Relaxed structures: amorphous Hf0.5Ta0.5O1.93N0.21 on 4H-SiC

The learned potential PET-MAD made the insulator by melting and quenching. DFT then relaxed each cell, the stacks only partly.

A periodic stack with two interfaces, and hydrogen caps where the channel is cut (C120H24Hf15N7O69Si120Ta15), relaxed in r2SCAN:
370
Lattice="9.2284 5.328 0 -9.2284 5.328 0 0 0 43.7937" pbc="T T T"
Si 0.005 0.017 0.018
Si 1.543 2.676 0.001
Si -1.53 7.989 0.045
Si 6.153 5.329 0.075
C -0.015 1.807 0.583
C -7.699 4.447 0.634
C -4.615 4.448 0.606
C -1.551 4.434 0.615
C 1.519 4.454 0.596
C -6.149 7.104 0.592
C -3.081 7.098 0.6
C -0.001 7.108 0.619
C 3.078 7.098 0.599
C 6.129 7.109 0.615
C -1.528 9.766 0.643
C 4.611 4.447 0.656
Si -0.002 1.786 2.499
Si -4.613 4.441 2.501
Si -1.541 4.436 2.504
Si 1.532 4.443 2.502
Si 4.612 4.441 2.525
Si -6.15 7.101 2.501
Si -3.08 7.099 2.507
Si 0.002 7.106 2.51
Si 3.079 7.102 2.498
Si 6.145 7.107 2.511
Si -1.532 9.763 2.526
Si 1.538 9.767 2.507
C -1.538 0.888 3.142
C 1.538 0.888 3.142
C -6.152 3.552 3.142
C -3.076 3.552 3.142
C 0 3.552 3.142
C 3.076 3.552 3.142
C 6.152 3.552 3.142
C -4.614 6.216 3.142
C -1.538 6.216 3.142
C 1.538 6.216 3.142
C 4.614 6.216 3.142
C 0 8.88 3.142
Si -1.538 0.888 5.036
Si 1.538 0.888 5.036
Si -6.152 3.552 5.036
Si -3.076 3.552 5.036
Si 0 3.552 5.036
Si 3.076 3.552 5.036
Si 6.152 3.552 5.036
Si -4.614 6.216 5.036
Si -1.538 6.216 5.036
Si 1.538 6.216 5.036
Si 4.614 6.216 5.036
Si 0 8.88 5.036
C -3.076 1.776 5.666
C 0 1.776 5.666
C 3.076 1.776 5.666
C -7.69 4.44 5.666
C -4.614 4.44 5.666
C -1.538 4.44 5.666
C 1.538 4.44 5.666
C 4.614 4.44 5.666
C 7.69 4.44 5.666
C -3.076 7.104 5.666
C 0 7.104 5.666
C 3.076 7.104 5.666
Si -3.076 1.776 7.554
Si 0 1.776 7.554
Si 3.076 1.776 7.554
Si -7.69 4.44 7.554
Si -4.614 4.44 7.554
Si -1.538 4.44 7.554
Si 1.538 4.44 7.554
Si 4.614 4.44 7.554
Si 7.69 4.44 7.554
Si -3.076 7.104 7.554
Si 0 7.104 7.554
Si 3.076 7.104 7.554
C 0 0 8.178
C -4.614 2.664 8.178
C -1.538 2.664 8.178
C 1.538 2.664 8.178
C 4.614 2.664 8.178
C -6.152 5.328 8.178
C -3.076 5.328 8.178
C 0 5.328 8.178
C 3.076 5.328 8.178
C 6.152 5.328 8.178
C -1.538 7.992 8.178
C 1.538 7.992 8.178
Si 0 0 10.071
Si -4.614 2.664 10.071
Si -1.538 2.664 10.071
Si 1.538 2.664 10.071
Si 4.614 2.664 10.071
Si -6.152 5.328 10.071
Si -3.076 5.328 10.071
Si 0 5.328 10.071
Si 3.076 5.328 10.071
Si 6.152 5.328 10.071
Si -1.538 7.992 10.071
Si 1.538 7.992 10.071
C -3.076 1.776 10.702
C 0 1.776 10.702
C 3.076 1.776 10.702
C -7.69 4.44 10.702
C -4.614 4.44 10.702
C -1.538 4.44 10.702
C 1.538 4.44 10.702
C 4.614 4.44 10.702
C 7.69 4.44 10.702
C -3.076 7.104 10.702
C 0 7.104 10.702
C 3.076 7.104 10.702
H -3.076 1.776 11.772
H 0 1.776 11.772
H 3.076 1.776 11.772
H -7.69 4.44 11.772
H -4.614 4.44 11.772
H -1.538 4.44 11.772
H 1.538 4.44 11.772
H 4.614 4.44 11.772
H 7.69 4.44 11.772
H -3.076 7.104 11.772
H 0 7.104 11.772
H 3.076 7.104 11.772
H -3.076 1.776 15.632
H 0 1.776 15.632
H 3.076 1.776 15.632
H -7.69 4.44 15.632
H -4.614 4.44 15.632
H -1.538 4.44 15.632
H 1.538 4.44 15.632
H 4.614 4.44 15.632
H 7.69 4.44 15.632
H -3.076 7.104 15.632
H 0 7.104 15.632
H 3.076 7.104 15.632
C -3.076 1.776 16.702
C 0 1.776 16.702
C 3.076 1.776 16.702
C -7.69 4.44 16.702
C -4.614 4.44 16.702
C -1.538 4.44 16.702
C 1.538 4.44 16.702
C 4.614 4.44 16.702
C 7.69 4.44 16.702
C -3.076 7.104 16.702
C 0 7.104 16.702
C 3.076 7.104 16.702
Si 0 0 17.333
Si -4.614 2.664 17.333
Si -1.538 2.664 17.333
Si 1.538 2.664 17.333
Si 4.614 2.664 17.333
Si -6.152 5.328 17.333
Si -3.076 5.328 17.333
Si 0 5.328 17.333
Si 3.076 5.328 17.333
Si 6.152 5.328 17.333
Si -1.538 7.992 17.333
Si 1.538 7.992 17.333
C 0 0 19.227
C -4.614 2.664 19.227
C -1.538 2.664 19.227
C 1.538 2.664 19.227
C 4.614 2.664 19.227
C -6.152 5.328 19.227
C -3.076 5.328 19.227
C 0 5.328 19.227
C 3.076 5.328 19.227
C 6.152 5.328 19.227
C -1.538 7.992 19.227
C 1.538 7.992 19.227
Si -3.076 1.776 19.85
Si 0 1.776 19.85
Si 3.076 1.776 19.85
Si -7.69 4.44 19.85
Si -4.614 4.44 19.85
Si -1.538 4.44 19.85
Si 1.538 4.44 19.85
Si 4.614 4.44 19.85
Si 7.69 4.44 19.85
Si -3.076 7.104 19.85
Si 0 7.104 19.85
Si 3.076 7.104 19.85
C -3.076 1.776 21.738
C 0 1.776 21.738
C 3.076 1.776 21.738
C -7.69 4.44 21.738
C -4.614 4.44 21.738
C -1.538 4.44 21.738
C 1.538 4.44 21.738
C 4.614 4.44 21.738
C 7.69 4.44 21.738
C -3.076 7.104 21.738
C 0 7.104 21.738
C 3.076 7.104 21.738
Si -1.538 0.888 22.369
Si 1.538 0.888 22.369
Si -6.152 3.552 22.369
Si -3.076 3.552 22.369
Si 0 3.552 22.369
Si 3.076 3.552 22.369
Si 6.152 3.552 22.369
Si -4.614 6.216 22.369
Si -1.538 6.216 22.369
Si 1.538 6.216 22.369
Si 4.614 6.216 22.369
Si 0 8.88 22.369
C -1.538 0.888 24.262
C 1.538 0.888 24.262
C -6.152 3.552 24.262
C -3.076 3.552 24.262
C 0 3.552 24.262
C 3.076 3.552 24.262
C 6.152 3.552 24.262
C -4.614 6.216 24.262
C -1.538 6.216 24.262
C 1.538 6.216 24.262
C 4.614 6.216 24.262
C 0 8.88 24.262
Si -3.069 1.771 24.904
Si 0.004 1.77 24.892
Si -4.613 4.436 24.912
Si -1.535 4.444 24.878
Si 1.542 4.44 24.904
Si 4.618 4.437 24.913
Si -6.152 7.101 24.88
Si -3.077 7.101 24.899
Si -0.003 7.105 24.884
Si 3.077 7.102 24.898
Si -1.543 9.764 24.887
Si 1.533 9.768 24.898
C -1.518 4.448 26.746
C -3.042 1.768 26.807
C 0.016 1.759 26.79
C -4.607 4.427 26.847
C 1.55 4.437 26.819
C 4.626 4.43 26.825
C -6.153 7.086 26.754
C -3.077 7.089 26.8
C -0.003 7.112 26.762
C 3.082 7.101 26.775
C -1.55 9.749 26.77
C 1.52 9.762 26.805
Si 1.55 2.649 27.388
Si -1.494 2.687 27.38
Si -6.172 5.309 27.385
Si -3.037 5.306 27.417
Si 6.176 5.314 27.438
Si 9.187 5.309 27.419
Si 0.012 5.351 27.385
Si -4.628 7.965 27.432
Si -1.54 7.985 27.401
Si 1.542 7.977 27.4
Si 4.628 7.955 27.436
Si 3.091 5.337 27.452
O 1.688 2.546 29.05
O -1.3 2.878 28.995
O 8.942 5.266 29.039
O -0.019 5.461 29.033
O 4.684 7.782 29.045
O 1.462 7.929 29.019
O -2.841 5.317 29.067
O 6.217 5.311 29.131
O -6.297 5.387 29.062
O 3.191 5.392 29.073
O -1.588 7.986 29.073
N -4.7 7.772 29.166
Ta -6.228 6.957 30.059
Hf 4.589 6.223 30.248
Ta -1.214 4.245 30.344
Hf -3.058 7.001 30.301
Hf 0.331 7.166 30.422
Ta 7.85 4.888 30.58
O -1.389 6.115 31.096
O -0.263 8.863 31.233
O -2.572 3.508 31.32
O 0.327 4.02 31.387
O -4.661 6.332 31.369
O -0.45 0.821 31.535
O -2.82 8.668 31.508
O 3.66 4.687 31.713
O 6.225 5.792 31.669
O 4.317 7.412 31.826
O 2.191 1.67 31.904
O 1.642 6.655 31.862
O -6.033 4.35 32.687
Hf 1.724 4.797 32.732
Ta 5.198 4.168 32.753
Hf -3.147 2.515 32.974
Ta -5.612 6.081 33.142
Hf 0.427 1.382 33.242
Hf 2.993 7.741 33.323
O 4.293 2.716 33.465
O -1.321 2.168 33.752
O -2.46 4.329 33.809
O 0.912 3.282 33.916
O 0.252 5.713 33.971
O 2.992 5.628 34.173
N 5.811 4.945 34.445
O -7.157 6.047 34.358
O 4.637 7.91 34.352
O 1.394 8.287 34.512
Ta -0.855 4.057 34.639
O 8.885 5.241 34.556
O -4.469 5.682 34.632
O -1.642 7.987 34.845
Ta 0.048 7.167 35.387
Ta 7.402 4.467 35.497
Hf 4.01 4.992 35.87
Hf -7.903 4.823 35.977
O -1.1 5.61 36.001
O -1.156 3.126 36.237
Ta -4.56 5.295 36.445
O -0.133 8.903 36.568
O 1.275 6.661 36.744
O 2.782 3.897 36.849
O -6.073 4.133 36.82
O 1.088 1.065 37.047
O 5.622 3.809 37.033
O 7.422 5.683 36.965
O -5.493 6.761 37.089
O -3.575 3.731 37.18
N 4.368 6.341 37.35
O -3.128 6.117 37.545
Hf -1.587 4.5 37.634
O 0.374 4.367 38.02
Hf 1.631 2.668 38.098
Ta 4.39 7.995 38.289
Hf 6.102 5.488 38.377
Hf -4.204 7.68 38.376
Hf 1.467 6.069 38.629
O 2.763 7.593 39.335
N -3.328 1.978 39.396
O 3.248 2.242 39.471
O 0.366 2.095 39.563
O -0.134 6.679 39.58
O 4.984 4.15 39.659
O 2.271 4.578 39.662
N -1.906 4.532 39.786
O -7.717 4.627 39.802
O 7.48 4.769 39.798
O -4.718 4.112 39.854
O -2.798 7.332 39.928
Hf -0.012 0.369 40.288
Ta -3.113 3.35 40.785
Ta -1.443 6.068 40.802
Ta 2.707 9.026 40.95
Ta 3.024 3.538 41.047
Ta 6.241 3.673 41.102
N 4.687 2.889 42.041
O -1.835 2.682 42.111
O 1.715 2.733 42.129
O -4.649 2.821 42.101
O -6.171 5.209 42.135
O -2.972 5.271 42.094
O -0.212 5.439 42.147
O -1.636 7.946 42.142
N 1.64 8.071 42.077
O -0.04 0.125 42.2
O 3.099 5.132 42.154
O 6.244 5.201 42.229
Si -4.637 2.678 43.765
Si -1.583 2.668 43.751
Si 4.62 2.687 43.781
Si -6.166 5.314 43.771
Si -3.077 5.318 43.756
Si -0.032 5.342 43.78
Si 3.08 5.324 43.787
Si 1.537 7.994 43.752
